Relaxed structures from a DFT study of these cases:
- the reaction O-H* + MoCl5 → O-MoCl4* + HCl at a full inhibitor layer of acetic acid (bound by AcOH + OH* → C2H3O2* + H2O; 0.7 per nm²) on methylated amorphous SiO2 (a model of SiOCH), with 2.8 Si-CH3 and 1.4 OH per nm²
- the reaction [C2H3O2]* + MoCl5 → Cl* + [C2H3O2]MoCl4 at a full inhibitor layer of acetic acid (bound by AcOH + OH* → C2H3O2* + H2O; 0.7 per nm²) on methylated amorphous SiO2 (a model of SiOCH), with 2.8 Si-CH3 and 1.4 OH per nm²
- MoCl5 adsorbed on a full inhibitor layer of acetic acid (bound by AcOH + OH* → C2H3O2* + H2O; 0.7 per nm²) on methylated amorphous SiO2 (a model of SiOCH), with 2.8 Si-CH3 and 1.4 OH per nm²

They can include metastable forms and reference structures, such as a clean host or a free molecule. Learned potentials proposed many of the starting structures, and made any amorphous part.

A slab (C4ClH19O55Si29), relaxed in r2SCAN+rVV10 with the first 34 atoms held:
108
Lattice="12.0481 0 0 -0.1842 12.0409 0 0 0 30" pbc="T T F"
H 6.495 8.504 6
H 1.397 2.37 6.221
H 5.891 4.253 6.189
H 11.44 11.547 6.235
O 0.269 11.591 6.618
O 0.771 2.226 6.933
O 8.161 3.645 7.092
H 10.633 4.226 7.212
Si 6.606 3.958 7.436
Si 6.571 8.685 7.449
Si 0.771 0.764 7.654
O 7.192 10.182 7.744
H 2.94 4.14 7.884
Si 9.444 3.98 8.027
O 5.941 2.668 8.148
O 7.549 7.546 8.092
O 5.076 8.57 8.086
O 2.237 0.405 8.21
O 6.488 5.182 8.481
O 9.145 0.083 8.704
O 11.695 0.874 8.784
O 9.067 5.368 8.81
O 3.884 10.753 8.875
O 9.703 2.679 8.951
Si 7.654 6.183 8.968
Si 7.948 10.878 9.001
Si 3.326 0.06 9.346
Si 10.2 1.178 9.301
Si 4.285 9.267 9.312
O 8.806 9.659 9.647
O 2.968 8.441 9.835
O 6.863 11.426 10.101
O 5.329 9.28 10.562
O 2.308 11.819 10.685
Si 3.016 4.299 9.331
O 3.011 5.893 9.47
O 4.473 1.164 9.662
Si 5.366 2.514 9.669
O 4.385 3.746 9.99
O 1.804 3.597 10.15
O 7.306 6.463 10.516
Si 2.848 7.024 10.582
O 6.535 2.623 10.811
O 10.328 1.09 10.904
Si 9.204 9.479 11.211
O 1.407 6.793 11.293
O 11.729 3.268 11.542
O 10.683 10.026 11.473
O 4.135 7.033 11.584
Si 1.303 3.318 11.667
O 9.02 7.967 11.719
Si 7.095 11.466 11.715
Si 10.468 2.342 11.919
O 9.039 3.157 11.869
Si 4.968 8.402 11.919
Si 7.578 2.41 12.037
Si 7.674 7.091 11.952
Si 2.009 0.295 12.134
O 7.939 0.845 12.064
O 8.181 10.352 12.096
O 1.964 1.929 12.214
O 0.318 11.83 12.338
O 6.409 7.966 12.516
O 1.691 4.576 12.644
O 5.867 11.266 12.744
Si 1.159 6.122 12.758
Si 11.44 10.598 12.778
O 3.977 9.251 12.868
O 8.002 5.963 13.034
O 0.269 9.349 13.292
O 2.742 11.619 13.259
O 10.763 1.819 13.411
O 11.701 6.12 13.365
O 7.077 2.754 13.541
H 9.208 3.895 13.737
O 1.933 7.173 13.744
O 10.393 11.238 13.868
Si 3.354 10.282 13.959
Si 1.135 8.478 14.354
Si 5.967 11.24 14.411
Si 10.31 0.691 14.469
O 9.166 4.278 14.624
Si 8.501 5.773 14.576
H 7.085 9.113 14.665
O 8.783 1.012 14.843
H 8.282 10.394 14.757
O 6.235 0.72 14.933
Si 7.376 1.866 14.914
Si 11.302 6.478 14.945
O 2.262 9.503 14.88
O 4.533 10.712 14.95
O 9.711 6.808 14.956
C 7.272 10.117 15.047
O 0.062 7.851 15.388
H 6.247 5.425 15.458
C 7.097 6.053 15.725
H 6.778 7.095 15.653
H 11.396 4.173 15.799
Cl 11.459 0.883 16.132
H 0.871 5.042 16.062
C 11.83 5.132 16.078
H 7.212 10.087 16.138
C 7.238 2.768 16.502
H 6.305 3.33 16.557
H 8.073 3.435 16.691
H 7.364 5.86 16.764
H 11.538 5.361 17.104
H 7.209 2.01 17.289
